Relaxed structures: Mn2Cl2BrI

In Mn2Cl2BrI, one Mn atom in 8 (next to 3 Br and 3 Cl) was replaced by Cu, Ag or In. All runs used one cell of 24 atoms, in which the atoms and the lattice relaxed.

Mn2Cl2BrI (Cm), spin-polarized, relaxed in r2SCAN+rVV10:
{"group": "Cm", "cell": {"a": 6.662, "b": 3.839, "c": 12.464, "beta": 100.27}, "sites": [["Br", "2a", 0.1234, 0.5, 0.8731], ["Cl", "2a", 0.2063, 0, 0.6212], ["Cl", "2a", 0.3682, 0, 0.1028], ["I", "2a", 0.2911, 0.5, 0.3704], ["Mn", "2a", 0.0057, 0.5, 0.5155], ["Mn", "2a", 0.4984, 0.5, 0.9963]]}

Mn2Cl2BrI (Cm), spin-polarized, relaxed in rVV10:
{"group": "Cm", "cell": {"a": 6.718, "b": 3.866, "c": 12.344, "beta": 100.46}, "sites": [["Br", "2a", 0.1222, 0.5, 0.8707], ["Cl", "2a", 0.2066, 0, 0.6233], ["Cl", "2a", 0.3693, 0, 0.1048], ["I", "2a", 0.2908, 0.5, 0.368], ["Mn", "2a", 0.0063, 0.5, 0.5161], ["Mn", "2a", 0.4979, 0.5, 0.9964]]}

Cu substituting for Mn (next to 3 Br and 3 Cl) in Mn2Cl2BrI (Cm), 1 in 8, spin-polarized, relaxed in r2SCAN+rVV10:
24
Lattice="-7.5388 0 0 -3.7694 6.7088 0.0367 -3.7694 2.1681 -12.241" pbc="T T T"
Cl -13.067 7.806 -11.009
Cl -9.549 7.806 -11.009
Cl -11.308 4.348 -10.944
Cl -7.539 4.647 -10.881
I -9.418 3.351 -7.705
I -5.659 3.351 -7.705
I -11.308 6.699 -7.694
I -7.539 6.715 -7.695
Mn -5.652 1.099 -5.922
Mn -1.887 1.099 -5.922
Mn -7.539 4.45 -5.895
Mn -3.769 4.454 -5.9
Cl -7.539 2.181 -4.623
Cl -3.769 2.208 -4.625
Cl -9.418 5.56 -4.612
Cl -5.659 5.56 -4.612
Br -7.539 4.281 -1.587
Br -3.769 4.512 -1.556
Br -5.546 1.052 -1.479
Br -1.993 1.052 -1.479
Cu -7.539 6.576 -0.138
Mn -5.637 3.346 -0.004
Mn -1.902 3.346 -0.004
Mn -3.769 6.683 0.018

Cu substituting for Mn (next to 3 Br and 3 Cl) in Mn2Cl2BrI (Cm), 1 in 8, spin-polarized, relaxed in rVV10:
24
Lattice="-7.5788 0 0 -3.7894 6.7914 0.0087 -3.7894 2.2452 -12.0871" pbc="T T T"
Cl -13.194 7.926 -10.853
Cl -9.542 7.926 -10.853
Cl -11.368 4.485 -10.773
Cl -7.579 4.762 -10.731
I -9.468 3.434 -7.647
I -5.69 3.434 -7.647
I -11.368 6.824 -7.645
I -7.579 6.844 -7.644
Mn -5.682 1.136 -5.835
Mn -1.896 1.136 -5.835
Mn -7.579 4.532 -5.829
Mn -3.789 4.531 -5.828
Cl -7.579 2.222 -4.558
Cl -3.789 2.25 -4.552
Cl -9.467 5.643 -4.553
Cl -5.691 5.643 -4.553
Br -7.579 4.335 -1.602
Br -3.789 4.541 -1.603
Br -5.622 1.088 -1.499
Br -1.956 1.088 -1.499
Cu -7.579 6.641 -0.213
Mn -5.663 3.386 -0.012
Mn -1.916 3.386 -0.012
Mn -3.789 6.755 0.004

Ag substituting for Mn (next to 3 Br and 3 Cl) in Mn2Cl2BrI (Cm), 1 in 8, spin-polarized, relaxed in r2SCAN+rVV10:
24
Lattice="-7.5711 0 0 -3.7855 6.7584 -0.0111 -3.7855 2.274 -12.2088" pbc="T T T"
Cl -11.357 4.541 -10.92
Cl -7.571 4.761 -10.908
Cl -13.332 7.851 -10.93
Cl -9.381 7.851 -10.93
I -9.462 3.407 -7.709
I -5.68 3.407 -7.709
I -11.357 6.784 -7.711
I -7.571 6.789 -7.697
Mn -5.677 1.134 -5.898
Mn -1.894 1.134 -5.898
Mn -7.571 4.516 -5.904
Mn -3.786 4.515 -5.907
Cl -7.571 2.243 -4.653
Cl -3.786 2.254 -4.64
Cl -9.463 5.626 -4.645
Cl -5.679 5.626 -4.645
Br -5.728 1.146 -1.554
Br -1.843 1.146 -1.554
Br -7.571 4.34 -1.599
Br -3.786 4.503 -1.625
Mn -9.473 3.389 -0.054
Mn -5.67 3.389 -0.054
Ag -7.571 6.754 -0.057
Mn -3.786 6.737 -0.032

Ag substituting for Mn (next to 3 Br and 3 Cl) in Mn2Cl2BrI (Cm), 1 in 8, spin-polarized, relaxed in rVV10:
24
Lattice="-7.6566 0 0 -3.8283 6.8317 -0.0076 -3.8283 2.2926 -12.0581" pbc="T T T"
Ag -7.657 2.294 -11.999
Cl -11.485 4.657 -10.754
Cl -7.657 4.811 -10.761
Cl -13.596 7.95 -10.772
Cl -9.374 7.95 -10.772
I -9.57 3.462 -7.642
I -5.743 3.462 -7.642
I -11.485 6.882 -7.646
I -7.657 6.877 -7.61
Mn -5.743 1.152 -5.827
Mn -1.914 1.152 -5.827
Mn -7.657 4.564 -5.822
Mn -3.828 4.562 -5.836
Cl -7.657 2.257 -4.582
Cl -3.828 2.257 -4.561
Cl -9.576 5.675 -4.568
Cl -5.737 5.675 -4.568
Br -3.828 4.467 -1.657
Br -5.856 1.117 -1.552
Br -1.801 1.117 -1.552
Br -7.657 4.407 -1.576
Mn -3.828 6.78 -0.095
Mn -9.57 3.421 -0.048
Mn -5.743 3.421 -0.048

In substituting for Mn (next to 3 Br and 3 Cl) in Mn2Cl2BrI (Cm), 1 in 8, spin-polarized, relaxed in r2SCAN+rVV10:
24
Lattice="-7.7696 0 0 -3.8848 6.7581 -0.0135 -3.8848 2.2788 -12.2587" pbc="T T T"
In -7.77 2.283 -12.254
Cl -11.654 4.522 -11.025
Cl -7.77 4.724 -10.966
Cl -13.764 7.798 -10.959
Cl -9.545 7.798 -10.959
I -9.712 3.396 -7.713
I -5.827 3.396 -7.713
I -11.654 6.774 -7.717
I -7.77 6.775 -7.693
Mn -5.828 1.145 -5.94
Mn -1.942 1.145 -5.94
Mn -7.77 4.524 -5.949
Mn -3.885 4.523 -5.947
Cl -7.77 2.264 -4.674
Cl -3.885 2.266 -4.667
Cl -9.714 5.64 -4.672
Cl -5.825 5.64 -4.672
Br -5.907 1.177 -1.587
Br -1.863 1.177 -1.587
Br -7.77 4.42 -1.58
Br -3.885 4.509 -1.614
Mn -5.81 3.389 -0.058
Mn -1.959 3.389 -0.058
Mn -3.885 6.734 -0.061

In substituting for Mn (next to 3 Br and 3 Cl) in Mn2Cl2BrI (Cm), 1 in 8, spin-polarized, relaxed in rVV10:
24
Lattice="-7.8364 0 0 -3.9182 6.8203 -0.0093 -3.9182 2.2926 -12.1083" pbc="T T T"
Cl -11.755 4.57 -10.849
Cl -7.836 4.761 -10.794
Cl -13.888 7.876 -10.798
Cl -9.621 7.876 -10.798
I -9.797 3.428 -7.646
I -5.876 3.428 -7.646
I -11.755 6.837 -7.649
I -7.836 6.836 -7.618
Mn -5.877 1.156 -5.861
Mn -1.959 1.156 -5.861
Mn -7.836 4.565 -5.867
Mn -3.918 4.565 -5.862
Cl -7.836 2.277 -4.596
Cl -3.918 2.276 -4.581
Cl -9.798 5.683 -4.585
Cl -5.875 5.683 -4.585
Br -5.988 1.189 -1.598
Br -1.848 1.189 -1.598
Br -7.836 4.431 -1.603
Br -3.918 4.534 -1.623
Mn -3.918 6.79 -0.057
Mn -5.863 3.419 -0.046
Mn -1.973 3.419 -0.046
In -7.836 6.823 -0.028
